Relaxed point defects in Pd2TiZn (Fm-3m)

Each is one defect in a periodic cell, named by the atoms that it adds and removes. Nearby atoms may have rearranged, and its site needn't be the most stable one. Unless it was free, the lattice is the bulk crystal's, which may come from another functional.

One Ti vacancy (Pd32Ti15Zn16), relaxed in r2SCAN:
63
Lattice="-6.1743 6.1743 -6.1743 6.1743 6.1743 -6.1743 6.1743 -6.1743 -6.1743" pbc="T T T"
Pd 4.617 4.617 -13.884
Ti 3.047 3.047 -12.349
Zn 6.174 3.087 -12.349
Zn 3.087 6.174 -12.349
Pd 1.485 1.485 -10.863
Pd 4.639 1.557 -10.791
Pd 7.71 1.557 -10.791
Pd 1.557 4.639 -10.791
Pd 4.617 4.617 -10.813
Pd 1.557 7.71 -10.791
Ti 3.047 0 -9.302
Zn 6.174 0 -9.261
Ti 9.302 0 -9.302
Ti 0 3.047 -9.302
Zn 3.087 3.087 -9.261
Zn 0 6.174 -9.261
Ti 0 9.302 -9.302
Zn 0 0 -9.214
Ti 6.174 3.128 -9.221
Ti 3.128 6.174 -9.221
Pd 1.557 -1.557 -7.71
Pd 4.617 -1.535 -7.732
Pd 7.732 -1.535 -7.732
Pd 4.617 1.535 -7.732
Pd 7.732 1.535 -7.732
Pd -1.557 1.557 -7.71
Pd 1.557 1.557 -7.71
Pd -1.535 4.617 -7.732
Pd 1.535 4.617 -7.732
Pd 4.689 4.689 -7.659
Pd -1.535 7.732 -7.732
Pd 1.535 7.732 -7.732
Ti 3.128 -3.128 -6.174
Zn 6.174 -3.04 -6.174
Ti 0 0 -6.174
Zn 3.087 0 -6.174
Ti 6.174 0 -6.174
Zn 6.174 3.04 -6.174
Ti -3.128 3.128 -6.174
Zn 0 3.087 -6.174
Ti 3.128 3.128 -6.174
Zn -3.04 6.174 -6.174
Ti 0 6.174 -6.174
Zn 3.04 6.174 -6.174
Pd 4.689 -4.689 -4.689
Pd -4.689 4.689 -4.689
Pd 4.689 4.689 -4.689
Pd 1.557 -1.557 -4.639
Pd 4.617 -1.535 -4.617
Pd 4.617 1.535 -4.617
Pd -1.557 1.557 -4.639
Pd 1.557 1.557 -4.639
Pd -1.535 4.617 -4.617
Pd 1.535 4.617 -4.617
Zn 3.087 -3.087 -3.087
Zn 0 0 -3.134
Zn -3.087 3.087 -3.087
Zn 3.087 3.087 -3.087
Ti 3.047 0 -3.047
Ti 0 3.047 -3.047
Pd 1.485 -1.485 -1.485
Pd -1.485 1.485 -1.485
Pd 1.485 1.485 -1.485

One Pd vacancy (Pd31Ti16Zn16), relaxed in r2SCAN:
63
Lattice="-6.1743 6.1743 -6.1743 6.1743 6.1743 -6.1743 6.1743 -6.1743 -6.1743" pbc="T T T"
Pd 4.647 4.647 -16.981
Ti 6.16 3.088 -15.421
Ti 3.088 6.16 -15.421
Pd 4.614 1.546 -13.876
Pd 1.546 4.614 -13.876
Pd 4.579 4.579 -13.841
Zn 6.188 3.091 -12.352
Zn 3.091 6.188 -12.352
Zn 3.078 0.009 -12.34
Ti 0.078 0.078 -12.271
Ti 3.01 3.01 -12.271
Zn 0.009 3.078 -12.34
Ti 6.16 6.16 -12.349
Pd 4.614 -1.527 -10.803
Pd 4.649 1.544 -10.805
Pd 7.718 1.544 -10.805
Pd 10.786 1.544 -10.805
Pd -1.527 4.614 -10.803
Pd 1.544 4.649 -10.805
Pd 4.614 4.614 -10.807
Pd 1.544 7.718 -10.805
Pd 1.544 10.786 -10.805
Ti 6.16 -3.072 -9.261
Zn 0.009 0.009 -9.27
Zn 6.188 -0.004 -9.258
Ti 3.01 0.078 -9.339
Ti 0.078 3.01 -9.339
Zn 3.078 3.078 -9.27
Zn 9.247 3.091 -9.258
Ti -3.072 6.16 -9.261
Zn -0.004 6.188 -9.258
Zn 6.171 6.171 -9.275
Zn 3.091 9.247 -9.258
Ti 6.174 3.102 -9.247
Ti 3.102 6.174 -9.247
Pd 4.579 -1.492 -7.769
Pd -1.492 4.579 -7.769
Pd 4.647 -4.633 -7.701
Pd 1.546 -1.527 -7.734
Pd -1.527 1.546 -7.734
Pd 1.544 1.544 -7.699
Pd 4.614 1.541 -7.734
Pd 7.718 1.544 -7.718
Pd -4.633 4.647 -7.701
Pd 1.541 4.614 -7.734
Pd 4.682 4.682 -7.667
Pd 1.544 7.718 -7.718
Ti 3.088 -3.072 -6.189
Zn 3.091 -0.004 -6.16
Ti 6.16 -0.001 -6.189
Ti -3.072 3.088 -6.189
Zn -0.004 3.091 -6.16
Ti 3.102 3.102 -6.175
Zn 6.171 3.073 -6.178
Ti -0.001 6.16 -6.189
Zn 3.073 6.171 -6.178
Pd 1.544 -1.544 -4.631
Pd -1.544 1.544 -4.631
Pd 1.544 1.544 -4.631
Pd 4.631 1.544 -4.631
Pd 1.544 4.631 -4.631
Zn 3.091 3.091 -3.101
Pd 1.544 1.544 -1.562

One Zn vacancy (Pd32Ti16Zn15), relaxed in r2SCAN:
63
Lattice="-6.1743 6.1743 -6.1743 6.1743 6.1743 -6.1743 6.1743 -6.1743 -6.1743" pbc="T T T"
Pd 4.637 4.637 -16.976
Pd 7.711 1.546 -13.885
Pd 4.637 4.637 -13.895
Pd 7.711 4.628 -13.885
Pd 1.546 7.711 -13.885
Pd 4.628 7.711 -13.885
Ti 3.087 3.087 -12.365
Zn 3.087 0.017 -12.331
Zn 0.017 3.087 -12.331
Zn 6.157 3.087 -12.331
Zn 3.087 6.157 -12.331
Pd 7.711 -1.537 -10.802
Pd 7.721 1.537 -10.812
Pd 10.802 1.537 -10.812
Pd 1.592 1.592 -10.757
Pd 4.583 1.592 -10.757
Pd 1.592 4.583 -10.757
Pd 4.583 4.583 -10.757
Pd -1.537 7.711 -10.802
Pd 1.537 7.721 -10.812
Pd 1.537 10.802 -10.812
Zn 0.017 0.017 -9.261
Ti 3.087 -0.016 -9.261
Zn 6.157 0.017 -9.261
Ti 9.261 0 -9.261
Ti -0.016 3.087 -9.261
Ti 6.191 3.087 -9.261
Zn 0.017 6.157 -9.261
Ti 3.087 6.191 -9.261
Zn 6.157 6.157 -9.261
Ti 0 9.261 -9.261
Pd 1.592 1.592 -7.766
Pd 4.583 1.592 -7.766
Pd 1.592 4.583 -7.766
Pd 4.583 4.583 -7.766
Pd 4.637 -4.628 -7.711
Pd 4.637 -1.546 -7.711
Pd 7.711 -1.537 -7.721
Pd -4.628 4.637 -7.711
Pd -1.546 4.637 -7.711
Pd -1.537 7.711 -7.721
Ti 3.087 -3.087 -6.174
Ti 0 0 -6.174
Zn 3.087 0.017 -6.191
Ti 6.174 0 -6.174
Ti -3.087 3.087 -6.174
Zn 0.017 3.087 -6.191
Ti 3.087 3.087 -6.158
Zn 6.157 3.087 -6.191
Ti 0 6.174 -6.174
Zn 3.087 6.157 -6.191
Pd 1.546 -1.537 -4.637
Pd 4.628 -1.537 -4.637
Pd -1.537 1.546 -4.637
Pd 1.537 1.537 -4.628
Pd -1.537 4.628 -4.637
Zn 3.087 -3.087 -3.087
Ti 3.087 0 -3.087
Zn -3.087 3.087 -3.087
Ti 0 3.087 -3.087
Zn 3.087 3.087 -3.087
Pd 1.537 1.537 -1.546
Ti 0 0 0
